Relaxed structures from a DFT study of atomic F adsorbed on Al/Ni-terminated NiAl(110)

They can include metastable forms and reference structures, such as a clean host or a free molecule. Learned potentials proposed many of the starting structures, and made any amorphous part.

A slab (Al32FNi32), relaxed in rev-vdW-DF2 with the first 32 atoms held:
65
Lattice="9.9787 0 0 -3.3262 9.408 0 0 0 22.5" pbc="T T F"
Ni 0 0 6
Al 2.495 0 6
Ni 4.989 0 6
Al 7.484 0 6
Al -0.832 2.352 6
Ni 1.663 2.352 6
Al 4.158 2.352 6
Ni 6.652 2.352 6
Ni -1.663 4.704 6
Al 0.832 4.704 6
Ni 3.326 4.704 6
Al 5.821 4.704 6
Al -2.495 7.056 6
Ni 0 7.056 6
Al 2.495 7.056 6
Ni 4.989 7.056 6
Al 0.832 1.176 8.037
Ni 3.326 1.176 8.037
Al 5.821 1.176 8.037
Ni 8.316 1.176 8.037
Ni 0 3.528 8.037
Al 2.495 3.528 8.037
Ni 4.989 3.528 8.037
Al 7.484 3.528 8.037
Al -0.832 5.88 8.037
Ni 1.663 5.88 8.037
Al 4.158 5.88 8.037
Ni 6.653 5.88 8.037
Ni -1.663 8.232 8.037
Al 0.832 8.232 8.037
Ni 3.326 8.232 8.037
Al 5.821 8.232 8.037
Ni 0.006 0 10.02
Al -0.832 2.36 10.041
Ni 1.657 2.352 10.02
Ni -1.659 4.709 10.021
Ni 3.325 4.709 10.02
Al 5.828 4.706 10.041
Ni -0.004 7.051 10.021
Al 2.488 7.054 10.041
Ni 4.991 7.05 10.02
Al -0.831 9.401 10.041
Ni 5.002 0.018 10.087
Al 7.485 -0.001 10.067
Ni 6.639 2.334 10.087
Al 4.157 2.352 10.068
Al 0.835 4.702 10.051
Al 7.481 7.058 10.051
Ni 3.296 1.149 11.95
Ni 8.347 1.201 11.949
Ni 5.005 3.566 11.95
Ni 3.313 8.194 11.949
Ni 0.009 3.529 11.971
Ni 1.665 5.872 11.971
Ni 6.652 5.888 11.971
Ni -1.67 8.23 11.971
Al 0.833 1.176 12.163
Al 2.507 3.52 12.152
Al 7.5 3.549 12.153
Al -0.831 5.88 12.159
Al 4.158 5.88 12.163
Al 0.817 8.21 12.153
Al 5.81 8.239 12.153
Al 5.824 1.174 12.426
F 5.817 1.182 14.123

A slab (Al32FNi32), relaxed in rev-vdW-DF2 with the first 32 atoms held:
65
Lattice="9.9787 0 0 -3.3262 9.408 0 0 0 22.5" pbc="T T F"
Ni 0 0 6
Al 2.495 0 6
Ni 4.989 0 6
Al 7.484 0 6
Al -0.832 2.352 6
Ni 1.663 2.352 6
Al 4.158 2.352 6
Ni 6.652 2.352 6
Ni -1.663 4.704 6
Al 0.832 4.704 6
Ni 3.326 4.704 6
Al 5.821 4.704 6
Al -2.495 7.056 6
Ni 0 7.056 6
Al 2.495 7.056 6
Ni 4.989 7.056 6
Al 0.832 1.176 8.037
Ni 3.326 1.176 8.037
Al 5.821 1.176 8.037
Ni 8.316 1.176 8.037
Ni 0 3.528 8.037
Al 2.495 3.528 8.037
Ni 4.989 3.528 8.037
Al 7.484 3.528 8.037
Al -0.832 5.88 8.037
Ni 1.663 5.88 8.037
Al 4.158 5.88 8.037
Ni 6.653 5.88 8.037
Ni -1.663 8.232 8.037
Al 0.832 8.232 8.037
Ni 3.326 8.232 8.037
Al 5.821 8.232 8.037
Ni 0.004 0.005 10.021
Ni 4.988 0.005 10.02
Al 7.491 0.002 10.042
Ni 1.66 2.347 10.021
Al 4.151 2.349 10.041
Ni 6.654 2.346 10.02
Ni -1.657 4.704 10.02
Al 0.832 4.697 10.042
Al -2.494 7.063 10.041
Ni -0.005 7.056 10.019
Al 9.145 2.354 10.051
Ni 3.339 4.721 10.085
Al 5.821 4.704 10.068
Ni 4.977 7.038 10.085
Al 2.495 7.056 10.069
Al -0.829 9.406 10.051
Ni 3.328 1.168 11.971
Ni 8.315 1.184 11.971
Ni -0.007 3.526 11.971
Ni 4.976 3.491 11.95
Ni 1.633 5.854 11.95
Ni 6.683 5.905 11.95
Ni -1.655 8.233 11.971
Ni 3.341 8.268 11.95
Al 0.832 1.176 12.159
Al 5.821 1.175 12.162
Al 2.48 3.506 12.153
Al 7.473 3.536 12.153
Al -0.831 5.88 12.162
Al 0.843 8.223 12.152
Al 5.837 8.253 12.152
Al 4.158 5.879 12.427
F 4.157 5.889 14.124

A slab (Al32FNi32), relaxed in rev-vdW-DF2 with the first 32 atoms held:
65
Lattice="9.9787 0 0 -3.3262 9.408 0 0 0 22.5" pbc="T T F"
Ni 0 0 6
Al 2.495 0 6
Ni 4.989 0 6
Al 7.484 0 6
Al -0.832 2.352 6
Ni 1.663 2.352 6
Al 4.158 2.352 6
Ni 6.652 2.352 6
Ni -1.663 4.704 6
Al 0.832 4.704 6
Ni 3.326 4.704 6
Al 5.821 4.704 6
Al -2.495 7.056 6
Ni 0 7.056 6
Al 2.495 7.056 6
Ni 4.989 7.056 6
Al 0.832 1.176 8.037
Ni 3.326 1.176 8.037
Al 5.821 1.176 8.037
Ni 8.316 1.176 8.037
Ni 0 3.528 8.037
Al 2.495 3.528 8.037
Ni 4.989 3.528 8.037
Al 7.484 3.528 8.037
Al -0.832 5.88 8.037
Ni 1.663 5.88 8.037
Al 4.158 5.88 8.037
Ni 6.653 5.88 8.037
Ni -1.663 8.232 8.037
Al 0.832 8.232 8.037
Ni 3.326 8.232 8.037
Al 5.821 8.232 8.037
Al 9.147 2.344 10.041
Ni 6.659 2.352 10.02
Al 5.821 4.711 10.041
Ni 8.31 4.704 10.02
Ni -0.001 7.061 10.02
Al 2.502 7.058 10.041
Ni 4.994 7.061 10.021
Al -0.839 9.405 10.041
Ni 1.665 9.402 10.02
Ni 6.649 9.403 10.021
Al 7.481 0.002 10.051
Ni 1.676 2.37 10.086
Al 4.159 2.352 10.067
Al 0.832 4.704 10.068
Ni 3.314 4.686 10.086
Al -2.491 7.054 10.051
Ni 3.313 1.139 11.949
Ni -0.03 3.502 11.95
Ni 5.02 3.553 11.95
Ni 1.678 5.917 11.95
Ni 8.308 1.174 11.971
Ni 6.661 5.881 11.971
Ni -1.661 8.223 11.971
Ni 3.325 8.24 11.971
Al 0.817 1.154 12.153
Al 5.81 1.184 12.152
Al 7.485 3.527 12.163
Al -0.82 5.872 12.153
Al 4.174 5.901 12.152
Al 0.832 8.231 12.163
Al 5.822 8.232 12.159
Al 2.495 3.527 12.426
F 2.499 3.526 14.123

A slab (Al32FNi32), relaxed in rev-vdW-DF2 with the first 32 atoms held:
65
Lattice="9.9787 0 0 -3.3262 9.408 0 0 0 22.5" pbc="T T F"
Ni 0 0 6
Al 2.495 0 6
Ni 4.989 0 6
Al 7.484 0 6
Al -0.832 2.352 6
Ni 1.663 2.352 6
Al 4.158 2.352 6
Ni 6.652 2.352 6
Ni -1.663 4.704 6
Al 0.832 4.704 6
Ni 3.326 4.704 6
Al 5.821 4.704 6
Al -2.495 7.056 6
Ni 0 7.056 6
Al 2.495 7.056 6
Ni 4.989 7.056 6
Al 0.832 1.176 8.037
Ni 3.326 1.176 8.037
Al 5.821 1.176 8.037
Ni 8.316 1.176 8.037
Ni 0 3.528 8.037
Al 2.495 3.528 8.037
Ni 4.989 3.528 8.037
Al 7.484 3.528 8.037
Al -0.832 5.88 8.037
Ni 1.663 5.88 8.037
Al 4.158 5.88 8.037
Ni 6.653 5.88 8.037
Ni -1.663 8.232 8.037
Al 0.832 8.232 8.037
Ni 3.326 8.232 8.037
Al 5.821 8.232 8.037
Ni 0 0 10.019
Ni 4.99 0 10.038
Ni 1.689 2.334 10.014
Al -0.831 2.352 10.042
Ni 6.657 2.358 10.035
Al 0.832 4.704 10.042
Ni 3.327 4.704 10.019
Al 5.821 4.704 10.042
Ni -0.004 7.05 10.035
Al -2.494 7.056 10.042
Ni 4.965 7.073 10.014
Al 7.481 0.009 10.058
Al 4.168 2.351 10.058
Ni -1.663 4.703 10.125
Al 2.485 7.056 10.058
Al -0.828 9.398 10.058
Ni 0.092 3.463 11.91
Ni 6.562 5.944 11.91
Ni 3.342 1.165 11.978
Ni 8.322 1.206 11.976
Ni 5.017 3.542 11.976
Ni 1.637 5.864 11.976
Ni -1.668 8.202 11.976
Ni 3.312 8.242 11.978
Al 0.849 1.147 12.157
Al 5.833 1.191 12.171
Al 2.528 3.521 12.157
Al 4.126 5.886 12.157
Al 0.821 8.215 12.171
Al 5.805 8.26 12.157
Al 7.506 3.557 12.281
Al -0.852 5.85 12.28
F -1.663 4.704 13.612
